Relaxed structures from a DFT study of Ru on Ni's site at the 1/2⟨110⟩ edge dislocation in Ni (Fm-3m)

They can include metastable forms and reference structures, such as a clean host or a free molecule. Learned potentials proposed many of the starting structures, and made any amorphous part.

The defect in the dipole's cell (Ni743Ru, net moment 478.6 μB), relaxed in RPBE with the first 506 atoms held:
744
Lattice="39.1815 0 0 0.065 24.6281 2.177 0 0 8.7077" pbc="T T T"
Ni 5.108 1.244 0.644
Ni 7.734 1.296 0.631
Ni 10.379 1.299 0.629
Ni 13.014 1.258 0.639
Ni 28.683 6.847 0.636
Ni 23.668 6.92 0.636
Ni 26.174 6.865 0.636
Ni 31.193 6.863 0.636
Ni 33.701 6.915 0.635
Ni 21.172 7.009 0.636
Ni 36.202 7.001 0.634
Ni 18.698 7.128 0.649
Ni 38.684 7.111 0.64
Ni 18.248 1.038 0.679
Ni 39.068 1.021 0.682
Ni 2.495 1.144 0.663
Ni 15.633 1.165 0.658
Ni 1.95 7.242 0.672
Ni 16.267 7.271 0.694
Ni 4.35 7.377 0.751
Ni 13.881 7.39 0.792
Ni 6.726 7.414 0.866
Ni 9.112 7.386 0.933
Ni 11.504 7.396 0.901
Ni 17.029 3.124 1.344
Ni 3.725 3.226 1.322
Ni 14.4 3.247 1.309
Ni 6.372 3.305 1.284
Ni 9.052 3.316 1.261
Ni 11.738 3.307 1.273
Ni 22.227 2.881 1.39
Ni 35.106 2.874 1.392
Ni 19.637 2.994 1.37
Ni 37.691 2.981 1.375
Ni 1.107 3.103 1.352
Ni 24.971 8.947 1.364
Ni 27.45 8.913 1.356
Ni 29.931 8.911 1.356
Ni 32.411 8.943 1.363
Ni 22.498 9.021 1.375
Ni 34.887 9.013 1.372
Ni 20.04 9.131 1.393
Ni 37.35 9.117 1.386
Ni 0.614 9.246 1.412
Ni 17.6 9.268 1.424
Ni 3.046 9.382 1.454
Ni 15.171 9.404 1.471
Ni 5.475 9.473 1.51
Ni 12.743 9.474 1.529
Ni 0.458 15.472 1.48
Ni 17.768 15.489 1.479
Ni 2.919 15.581 1.495
Ni 15.308 15.595 1.495
Ni 5.393 15.655 1.505
Ni 7.874 15.692 1.512
Ni 10.355 15.694 1.513
Ni 12.835 15.663 1.506
Ni 7.901 9.487 1.557
Ni 10.321 9.48 1.565
Ni 7.706 5.32 1.839
Ni 10.4 5.315 1.826
Ni 4.979 5.29 1.928
Ni 13.115 5.297 1.888
Ni 18.449 5.08 2.047
Ni 2.304 5.186 2.016
Ni 15.824 5.208 1.991
Ni 26.131 4.813 2.101
Ni 28.675 4.793 2.104
Ni 31.219 4.811 2.102
Ni 23.583 4.872 2.093
Ni 33.765 4.868 2.095
Ni 21.026 4.964 2.076
Ni 36.318 4.956 2.081
Ni 38.884 5.065 2.058
Ni 21.322 11.14 2.126
Ni 36.073 11.129 2.122
Ni 38.519 11.255 2.146
Ni 6.521 23.87 2.143
Ni 9.123 23.899 2.14
Ni 11.729 23.88 2.143
Ni 18.88 11.273 2.152
Ni 1.777 11.389 2.175
Ni 16.441 11.41 2.183
Ni 4.22 11.498 2.208
Ni 13.998 11.509 2.219
Ni 6.668 11.551 2.242
Ni 1.602 17.592 2.234
Ni 16.632 17.608 2.233
Ni 4.101 17.68 2.233
Ni 6.608 17.737 2.232
Ni 11.627 17.743 2.233
Ni 14.134 17.693 2.233
Ni 9.118 17.758 2.233
Ni 19.539 23.582 2.188
Ni 37.903 23.568 2.189
Ni 1.325 23.69 2.171
Ni 16.931 23.709 2.169
Ni 3.924 23.797 2.155
Ni 14.329 23.814 2.152
Ni 9.111 11.559 2.261
Ni 11.552 11.55 2.251
Ni 1.19 1.083 2.85
Ni 16.941 1.103 2.846
Ni 3.801 1.199 2.83
Ni 14.324 1.217 2.825
Ni 6.419 1.277 2.813
Ni 9.055 1.302 2.806
Ni 11.7 1.285 2.81
Ni 29.938 6.85 2.813
Ni 24.92 6.888 2.813
Ni 27.428 6.852 2.813
Ni 32.447 6.885 2.813
Ni 22.418 6.961 2.812
Ni 34.953 6.954 2.812
Ni 19.931 7.065 2.817
Ni 37.446 7.053 2.812
Ni 0.732 7.174 2.829
Ni 17.476 7.196 2.843
Ni 19.554 0.973 2.865
Ni 37.765 0.959 2.868
Ni 3.156 7.313 2.882
Ni 15.07 7.342 2.914
Ni 20.15 13.279 2.883
Ni 37.253 13.266 2.881
Ni 0.512 13.399 2.909
Ni 17.709 13.417 2.911
Ni 2.961 13.516 2.931
Ni 15.26 13.531 2.935
Ni 5.305 19.762 2.947
Ni 7.85 19.805 2.942
Ni 10.393 19.809 2.942
Ni 12.938 19.773 2.947
Ni 5.539 7.412 2.986
Ni 12.693 7.405 3.028
Ni 5.42 13.593 2.951
Ni 7.882 13.627 2.967
Ni 10.342 13.628 2.97
Ni 12.802 13.6 2.956
Ni 0.195 19.583 2.977
Ni 18.051 19.599 2.978
Ni 2.755 19.685 2.958
Ni 15.489 19.701 2.958
Ni 7.917 7.398 3.088
Ni 10.31 7.385 3.107
Ni 7.709 3.316 3.446
Ni 10.396 3.313 3.439
Ni 38.988 3.041 3.541
Ni 18.335 3.058 3.535
Ni 2.413 3.166 3.515
Ni 15.718 3.189 3.505
Ni 5.044 3.275 3.48
Ni 13.074 3.287 3.467
Ni 26.21 8.926 3.536
Ni 28.69 8.908 3.532
Ni 31.171 8.923 3.536
Ni 23.733 8.979 3.546
Ni 33.65 8.973 3.544
Ni 20.934 2.935 3.558
Ni 36.397 2.925 3.561
Ni 21.267 9.072 3.56
Ni 36.121 9.061 3.555
Ni 18.818 9.197 3.583
Ni 38.576 9.179 3.574
Ni 1.832 9.315 3.608
Ni 16.385 9.34 3.623
Ni 18.992 15.424 3.644
Ni 38.416 15.409 3.645
Ni 3.975 21.765 3.647
Ni 6.55 21.832 3.638
Ni 11.697 21.841 3.638
Ni 14.274 21.78 3.647
Ni 9.123 21.859 3.636
Ni 4.26 9.437 3.658
Ni 13.957 9.45 3.677
Ni 6.689 9.487 3.714
Ni 9.111 9.482 3.743
Ni 11.531 9.481 3.729
Ni 1.686 15.53 3.666
Ni 16.54 15.546 3.665
Ni 4.155 15.623 3.677
Ni 14.072 15.634 3.678
Ni 6.633 15.678 3.686
Ni 9.115 15.697 3.69
Ni 11.595 15.683 3.687
Ni 1.394 21.666 3.663
Ni 16.857 21.684 3.663
Ni 9.055 5.318 4.001
Ni 11.751 5.312 4.023
Ni 6.346 5.315 4.052
Ni 14.48 5.262 4.12
Ni 19.742 5.019 4.241
Ni 37.598 5.008 4.248
Ni 0.997 5.125 4.218
Ni 17.145 5.144 4.201
Ni 3.63 5.245 4.156
Ni 24.858 4.838 4.275
Ni 27.404 4.798 4.28
Ni 29.947 4.797 4.28
Ni 32.491 4.835 4.277
Ni 22.306 4.915 4.263
Ni 35.04 4.909 4.266
Ni 22.548 11.086 4.291
Ni 34.847 11.077 4.288
Ni 20.1 11.204 4.315
Ni 37.297 11.19 4.31
Ni 0.557 11.322 4.337
Ni 17.661 11.343 4.344
Ni 2.625 23.747 4.339
Ni 5.222 23.839 4.325
Ni 15.63 23.765 4.337
Ni 7.821 23.89 4.318
Ni 10.426 23.895 4.318
Ni 13.029 23.852 4.323
Ni 2.998 11.449 4.368
Ni 5.444 11.532 4.402
Ni 12.774 11.536 4.413
Ni 15.22 11.467 4.377
Ni 7.89 11.559 4.431
Ni 10.331 11.557 4.436
Ni 0.359 17.538 4.409
Ni 2.849 17.64 4.411
Ni 17.874 17.554 4.407
Ni 5.354 17.713 4.409
Ni 12.881 17.723 4.41
Ni 15.385 17.654 4.41
Ni 7.863 17.752 4.409
Ni 10.373 17.755 4.41
Ni 18.234 23.647 4.355
Ni 39.206 23.63 4.357
Ni 18.248 1.038 5.032
Ni 39.068 1.021 5.036
Ni 2.495 1.144 5.017
Ni 5.109 1.244 4.998
Ni 15.633 1.165 5.012
Ni 7.734 1.296 4.985
Ni 10.379 1.299 4.983
Ni 13.014 1.258 4.993
Ni 28.683 6.847 4.99
Ni 23.668 6.92 4.989
Ni 26.174 6.865 4.99
Ni 31.193 6.863 4.99
Ni 33.701 6.915 4.989
Ni 21.172 7.009 4.99
Ni 36.202 7.001 4.988
Ni 18.698 7.128 5.003
Ni 38.684 7.111 4.994
Ni 1.95 7.242 5.026
Ni 16.267 7.271 5.048
Ni 4.35 7.376 5.105
Ni 13.881 7.39 5.146
Ni 18.93 13.349 5.075
Ni 38.473 13.333 5.073
Ni 1.735 13.461 5.097
Ni 16.486 13.479 5.1
Ni 4.189 13.56 5.118
Ni 6.651 13.615 5.137
Ni 9.112 13.63 5.148
Ni 11.572 13.618 5.142
Ni 14.032 13.571 5.123
Ni 1.477 19.636 5.143
Ni 4.031 19.727 5.128
Ni 14.212 19.741 5.128
Ni 16.768 19.653 5.144
Ni 6.578 19.788 5.12
Ni 9.122 19.812 5.119
Ni 11.665 19.796 5.121
Ni 6.726 7.414 5.22
Ni 9.112 7.386 5.287
Ni 11.504 7.395 5.255
Ni 6.372 3.305 5.638
Ni 9.051 3.316 5.615
Ni 11.738 3.307 5.626
Ni 22.227 2.881 5.744
Ni 35.106 2.874 5.746
Ni 19.637 2.994 5.724
Ni 37.691 2.981 5.728
Ni 1.107 3.103 5.706
Ni 17.029 3.124 5.698
Ni 3.725 3.226 5.675
Ni 14.4 3.247 5.663
Ni 24.971 8.947 5.717
Ni 27.45 8.913 5.71
Ni 29.931 8.911 5.71
Ni 32.411 8.943 5.716
Ni 22.498 9.021 5.729
Ni 34.887 9.013 5.726
Ni 20.04 9.131 5.746
Ni 37.35 9.117 5.739
Ni 0.614 9.246 5.765
Ni 17.6 9.268 5.778
Ni 3.046 9.382 5.808
Ni 15.171 9.404 5.825
Ni 0.458 15.472 5.834
Ni 17.768 15.489 5.833
Ni 2.919 15.581 5.849
Ni 15.308 15.595 5.849
Ni 0.1 21.609 5.85
Ni 18.153 21.625 5.85
Ni 2.686 21.719 5.832
Ni 15.564 21.736 5.831
Ni 5.263 21.803 5.819
Ni 12.985 21.815 5.818
Ni 7.837 21.851 5.813
Ni 10.41 21.855 5.814
Ni 5.475 9.473 5.864
Ni 7.901 9.487 5.911
Ni 10.321 9.48 5.919
Ni 12.743 9.474 5.883
Ni 5.393 15.655 5.858
Ni 7.874 15.692 5.866
Ni 10.355 15.694 5.867
Ni 12.835 15.663 5.86
Ni 7.706 5.32 6.193
Ni 10.4 5.315 6.18
Ni 13.115 5.297 6.241
Ni 15.824 5.208 6.345
Ni 4.98 5.29 6.282
Ni 23.583 4.872 6.447
Ni 33.765 4.868 6.449
Ni 21.026 4.964 6.43
Ni 36.318 4.956 6.435
Ni 18.449 5.08 6.401
Ni 38.884 5.065 6.412
Ni 2.304 5.186 6.37
Ni 26.131 4.813 6.455
Ni 28.675 4.793 6.458
Ni 31.219 4.811 6.456
Ni 21.322 11.14 6.479
Ni 36.073 11.129 6.476
Ni 18.88 11.273 6.506
Ni 38.519 11.255 6.5
Ni 1.777 11.389 6.529
Ni 16.441 11.41 6.537
Ni 19.539 23.582 6.542
Ni 37.903 23.568 6.542
Ni 1.325 23.69 6.525
Ni 16.931 23.709 6.523
Ni 3.924 23.797 6.508
Ni 14.329 23.814 6.506
Ni 6.521 23.87 6.497
Ni 9.123 23.899 6.494
Ni 11.729 23.88 6.496
Ni 4.22 11.498 6.562
Ni 13.998 11.509 6.572
Ni 6.668 11.551 6.596
Ni 9.111 11.559 6.614
Ni 11.552 11.55 6.605
Ni 1.602 17.592 6.588
Ni 16.632 17.608 6.587
Ni 4.101 17.68 6.587
Ni 6.608 17.737 6.586
Ni 11.627 17.743 6.587
Ni 14.134 17.693 6.587
Ni 9.118 17.758 6.587
Ni 19.554 0.973 7.219
Ni 37.765 0.959 7.222
Ni 1.19 1.083 7.204
Ni 16.941 1.103 7.2
Ni 3.801 1.199 7.184
Ni 14.324 1.217 7.179
Ni 6.419 1.277 7.167
Ni 9.056 1.302 7.16
Ni 11.699 1.285 7.164
Ni 29.938 6.85 7.167
Ni 24.92 6.888 7.167
Ni 27.428 6.852 7.167
Ni 32.447 6.885 7.167
Ni 22.418 6.961 7.166
Ni 34.953 6.954 7.166
Ni 19.931 7.065 7.171
Ni 37.446 7.053 7.167
Ni 0.732 7.174 7.183
Ni 17.476 7.196 7.197
Ni 3.156 7.313 7.236
Ni 20.15 13.279 7.237
Ni 37.253 13.266 7.235
Ni 15.07 7.342 7.268
Ni 5.539 7.412 7.34
Ni 0.512 13.399 7.263
Ni 17.709 13.417 7.265
Ni 2.961 13.516 7.285
Ni 15.26 13.531 7.289
Ni 5.42 13.593 7.305
Ni 7.882 13.627 7.321
Ni 10.342 13.628 7.324
Ni 12.802 13.6 7.31
Ni 0.195 19.583 7.331
Ni 18.051 19.599 7.332
Ni 2.755 19.685 7.312
Ni 15.489 19.701 7.312
Ni 5.305 19.762 7.3
Ni 7.85 19.805 7.296
Ni 10.393 19.809 7.296
Ni 12.938 19.773 7.301
Ni 7.917 7.398 7.442
Ni 12.694 7.405 7.382
Ni 10.31 7.385 7.461
Ni 5.044 3.275 7.834
Ni 7.709 3.316 7.8
Ni 10.396 3.314 7.793
Ni 13.074 3.287 7.821
Ni 20.934 2.935 7.912
Ni 36.397 2.925 7.915
Ni 38.988 3.041 7.895
Ni 18.335 3.058 7.889
Ni 2.413 3.167 7.869
Ni 15.718 3.19 7.859
Ni 26.21 8.926 7.89
Ni 28.69 8.908 7.886
Ni 31.171 8.923 7.89
Ni 23.733 8.979 7.9
Ni 33.65 8.973 7.898
Ni 21.267 9.072 7.914
Ni 36.121 9.061 7.909
Ni 18.818 9.197 7.937
Ni 38.576 9.179 7.928
Ni 1.832 9.315 7.962
Ni 16.385 9.34 7.977
Ni 4.26 9.437 8.012
Ni 13.957 9.45 8.031
Ni 18.992 15.424 7.998
Ni 38.416 15.409 7.999
Ni 1.686 15.53 8.02
Ni 16.54 15.546 8.019
Ni 4.155 15.623 8.031
Ni 14.072 15.634 8.032
Ni 6.633 15.678 8.04
Ni 9.115 15.697 8.045
Ni 11.595 15.683 8.042
Ni 1.394 21.666 8.017
Ni 16.857 21.684 8.016
Ni 3.975 21.765 8.001
Ni 6.55 21.832 7.992
Ni 11.697 21.841 7.992
Ni 14.274 21.78 8.001
Ni 9.123 21.859 7.99
Ni 6.689 9.487 8.068
Ni 9.111 9.482 8.098
Ni 11.531 9.481 8.083
Ni 6.346 5.315 8.406
Ni 9.054 5.318 8.355
Ni 11.751 5.312 8.377
Ni 3.63 5.245 8.51
Ni 14.48 5.262 8.474
Ni 24.858 4.838 8.629
Ni 27.404 4.798 8.634
Ni 29.947 4.797 8.635
Ni 32.491 4.835 8.631
Ni 22.306 4.915 8.617
Ni 35.04 4.909 8.62
Ni 19.742 5.019 8.595
Ni 37.598 5.008 8.602
Ni 0.997 5.125 8.572
Ni 17.145 5.144 8.556
Ni 22.548 11.086 8.645
Ni 34.847 11.077 8.642
Ni 20.1 11.204 8.669
Ni 37.297 11.19 8.664
Ni 0.557 11.322 8.691
Ni 17.661 11.343 8.698
Ni 2.998 11.449 8.722
Ni 15.22 11.467 8.731
Ni 18.234 23.647 8.709
Ni 39.206 23.63 8.711
Ni 2.625 23.747 8.694
Ni 5.222 23.839 8.679
Ni 15.63 23.765 8.691
Ni 7.821 23.89 8.672
Ni 10.426 23.895 8.672
Ni 13.029 23.852 8.677
Ni 5.444 11.532 8.757
Ni 12.774 11.536 8.767
Ni 7.89 11.559 8.785
Ni 10.331 11.557 8.79
Ni 0.359 17.538 8.763
Ni 2.85 17.64 8.765
Ni 17.874 17.554 8.761
Ni 5.354 17.713 8.763
Ni 12.881 17.723 8.764
Ni 15.385 17.654 8.764
Ni 7.863 17.752 8.763
Ni 10.373 17.755 8.764
Ni 18.93 13.349 9.429
Ni 38.473 13.333 9.427
Ni 1.735 13.461 9.452
Ni 16.486 13.479 9.454
Ni 4.189 13.56 9.472
Ni 6.651 13.615 9.491
Ni 9.112 13.63 9.502
Ni 11.572 13.618 9.496
Ni 14.032 13.571 9.477
Ni 1.477 19.636 9.497
Ni 4.031 19.727 9.482
Ni 14.212 19.741 9.482
Ni 16.768 19.653 9.498
Ni 6.578 19.788 9.475
Ni 9.121 19.812 9.473
Ni 11.665 19.796 9.475
Ni 0.1 21.609 10.204
Ni 18.153 21.625 10.204
Ni 2.686 21.719 10.186
Ni 15.564 21.736 10.185
Ni 5.263 21.803 10.173
Ni 12.985 21.815 10.173
Ni 7.837 21.851 10.168
Ni 10.41 21.855 10.168
Ni 26.059 0.733 0.723
Ni 28.665 0.708 0.725
Ni 31.269 0.73 0.724
Ni 23.459 0.803 0.714
Ni 33.866 0.798 0.714
Ni 20.857 0.911 0.698
Ni 36.464 0.9 0.7
Ni 25.066 15.132 1.348
Ni 24.806 2.798 1.402
Ni 27.382 2.753 1.407
Ni 29.956 2.752 1.408
Ni 32.529 2.795 1.403
Ni 32.337 15.124 1.353
Ni 22.639 15.216 1.405
Ni 34.765 15.208 1.409
Ni 37.196 15.342 1.452
Ni 20.21 15.355 1.451
Ni 28.702 17.195 1.912
Ni 26.313 17.196 1.981
Ni 31.091 17.185 1.991
Ni 23.774 11.041 2.103
Ni 26.234 10.988 2.084
Ni 28.695 10.971 2.075
Ni 31.157 10.984 2.084
Ni 33.618 11.034 2.101
Ni 23.938 17.223 2.095
Ni 33.466 17.216 2.106
Ni 35.862 17.346 2.19
Ni 21.547 17.354 2.184
Ni 19.109 17.493 2.223
Ni 38.304 17.478 2.225
Ni 27.402 23.312 2.234
Ni 30.052 23.31 2.234
Ni 24.771 23.357 2.225
Ni 32.679 23.352 2.225
Ni 35.294 23.448 2.208
Ni 22.152 23.456 2.208
Ni 27.477 13.042 2.789
Ni 29.92 13.039 2.79
Ni 25.032 13.07 2.814
Ni 32.366 13.063 2.816
Ni 27.361 0.715 2.901
Ni 29.968 0.713 2.902
Ni 24.754 0.768 2.899
Ni 32.573 0.764 2.9
Ni 35.166 0.846 2.885
Ni 22.158 0.854 2.884
Ni 34.812 13.142 2.85
Ni 22.588 13.151 2.85
Ni 20.636 19.478 3.013
Ni 36.798 19.465 3.009
Ni 34.164 19.348 3.073
Ni 23.28 19.355 3.084
Ni 26.018 19.294 3.186
Ru 28.722 19.284 3.226
Ni 31.429 19.286 3.178
Ni 26.28 15.117 3.5
Ni 28.701 15.109 3.482
Ni 31.123 15.109 3.503
Ni 28.669 2.747 3.585
Ni 23.517 2.836 3.575
Ni 26.095 2.771 3.583
Ni 31.242 2.768 3.584
Ni 33.817 2.831 3.576
Ni 23.853 15.163 3.554
Ni 33.551 15.155 3.558
Ni 21.426 15.283 3.607
Ni 35.979 15.274 3.609
Ni 24.702 21.328 3.747
Ni 32.744 21.322 3.744
Ni 22.064 21.433 3.713
Ni 35.377 21.424 3.711
Ni 37.984 21.549 3.684
Ni 19.451 21.563 3.685
Ni 27.362 21.311 3.783
Ni 30.089 21.307 3.782
Ni 27.5 17.201 4.132
Ni 29.905 17.192 4.139
Ni 25.123 17.195 4.213
Ni 32.281 17.185 4.225
Ni 25.004 11.01 4.27
Ni 27.464 10.976 4.255
Ni 29.925 10.974 4.255
Ni 32.388 11.004 4.269
Ni 22.746 17.281 4.323
Ni 34.66 17.276 4.332
Ni 20.334 17.426 4.386
Ni 37.078 17.414 4.39
Ni 26.071 23.341 4.414
Ni 28.727 23.309 4.415
Ni 31.381 23.338 4.413
Ni 23.46 23.402 4.394
Ni 33.989 23.396 4.393
Ni 20.845 23.518 4.375
Ni 36.599 23.507 4.375
Ni 28.699 13.04 4.964
Ni 31.142 13.048 4.978
Ni 23.81 13.104 5.01
Ni 26.256 13.053 4.977
Ni 33.59 13.096 5.01
Ni 21.368 13.211 5.044
Ni 36.033 13.201 5.043
Ni 26.06 0.732 5.077
Ni 28.665 0.707 5.076
Ni 31.268 0.729 5.077
Ni 23.457 0.804 5.07
Ni 33.868 0.798 5.07
Ni 20.856 0.911 5.052
Ni 36.465 0.9 5.054
Ni 21.952 19.414 5.219
Ni 35.485 19.404 5.212
Ni 19.339 19.54 5.17
Ni 38.09 19.525 5.168
Ni 24.641 19.315 5.309
Ni 32.808 19.307 5.297
Ni 27.349 19.288 5.408
Ni 30.096 19.283 5.405
Ni 25.067 15.132 5.702
Ni 27.491 15.114 5.665
Ni 29.911 15.109 5.668
Ni 32.336 15.124 5.706
Ni 24.807 2.797 5.756
Ni 27.382 2.752 5.761
Ni 29.955 2.751 5.762
Ni 32.529 2.794 5.758
Ni 22.64 15.216 5.759
Ni 34.765 15.208 5.762
Ni 37.196 15.342 5.806
Ni 20.211 15.355 5.804
Ni 26.026 21.306 5.947
Ni 31.422 21.3 5.944
Ni 23.378 21.374 5.906
Ni 34.065 21.368 5.903
Ni 20.755 21.498 5.875
Ni 36.683 21.486 5.873
Ni 28.726 21.286 5.959
Ni 26.311 17.199 6.338
Ni 28.703 17.211 6.29
Ni 31.093 17.188 6.348
Ni 26.234 10.989 6.437
Ni 28.695 10.971 6.429
Ni 31.157 10.984 6.438
Ni 23.937 17.224 6.449
Ni 23.774 11.041 6.457
Ni 33.618 11.034 6.455
Ni 33.467 17.217 6.46
Ni 35.862 17.346 6.544
Ni 21.546 17.354 6.538
Ni 19.109 17.493 6.577
Ni 38.304 17.478 6.58
Ni 27.403 23.307 6.586
Ni 30.051 23.305 6.586
Ni 24.766 23.36 6.582
Ni 32.683 23.355 6.581
Ni 35.295 23.448 6.561
Ni 22.152 23.456 6.562
Ni 27.478 13.043 7.144
Ni 29.92 13.04 7.146
Ni 35.165 0.846 7.239
Ni 22.158 0.854 7.238
Ni 25.033 13.072 7.169
Ni 32.366 13.065 7.17
Ni 34.812 13.142 7.204
Ni 22.588 13.151 7.204
Ni 27.362 0.712 7.255
Ni 29.967 0.711 7.255
Ni 24.76 0.761 7.25
Ni 32.567 0.757 7.251
Ni 34.154 19.349 7.429
Ni 23.289 19.356 7.439
Ni 20.639 19.477 7.367
Ni 36.794 19.465 7.363
Ni 25.99 19.293 7.541
Ni 31.458 19.286 7.532
Ni 28.723 19.283 7.571
Ni 28.701 15.115 7.837
Ni 28.669 2.746 7.938
Ni 23.518 2.835 7.928
Ni 26.095 2.769 7.936
Ni 31.242 2.767 7.937
Ni 33.816 2.83 7.929
Ni 26.279 15.118 7.855
Ni 31.123 15.111 7.859
Ni 23.853 15.164 7.908
Ni 33.551 15.156 7.912
Ni 21.426 15.283 7.961
Ni 35.979 15.274 7.963
Ni 37.984 21.549 8.038
Ni 19.452 21.563 8.038
Ni 24.699 21.329 8.104
Ni 27.379 21.288 8.126
Ni 30.072 21.285 8.125
Ni 32.746 21.323 8.1
Ni 22.064 21.433 8.067
Ni 35.376 21.424 8.064
Ni 27.504 17.208 8.468
Ni 29.901 17.201 8.474
Ni 25.004 11.009 8.623
Ni 27.464 10.976 8.608
Ni 29.925 10.974 8.609
Ni 32.388 11.004 8.623
Ni 25.125 17.197 8.568
Ni 32.278 17.187 8.58
Ni 22.747 17.281 8.677
Ni 34.659 17.275 8.685
Ni 20.334 17.426 8.74
Ni 37.077 17.414 8.743
Ni 23.459 23.402 8.749
Ni 33.989 23.396 8.749
Ni 20.845 23.518 8.729
Ni 36.599 23.507 8.729
Ni 26.086 23.324 8.761
Ni 28.727 23.307 8.758
Ni 31.366 23.321 8.761
Ni 28.699 13.039 9.317
Ni 31.144 13.045 9.331
Ni 26.254 13.05 9.33
Ni 23.81 13.104 9.363
Ni 33.59 13.096 9.364
Ni 21.368 13.211 9.398
Ni 36.033 13.201 9.397
Ni 19.339 19.54 9.523
Ni 38.091 19.525 9.521
Ni 21.952 19.414 9.573
Ni 35.485 19.404 9.566
Ni 24.642 19.313 9.675
Ni 27.366 19.286 9.721
Ni 30.081 19.281 9.717
Ni 32.806 19.306 9.663
Ni 27.489 15.11 10.016
Ni 29.913 15.105 10.018
Ni 20.755 21.498 10.228
Ni 36.683 21.486 10.227
Ni 26.032 21.3 10.291
Ni 28.726 21.292 10.309
Ni 31.417 21.295 10.288
Ni 23.378 21.373 10.262
Ni 34.065 21.367 10.259
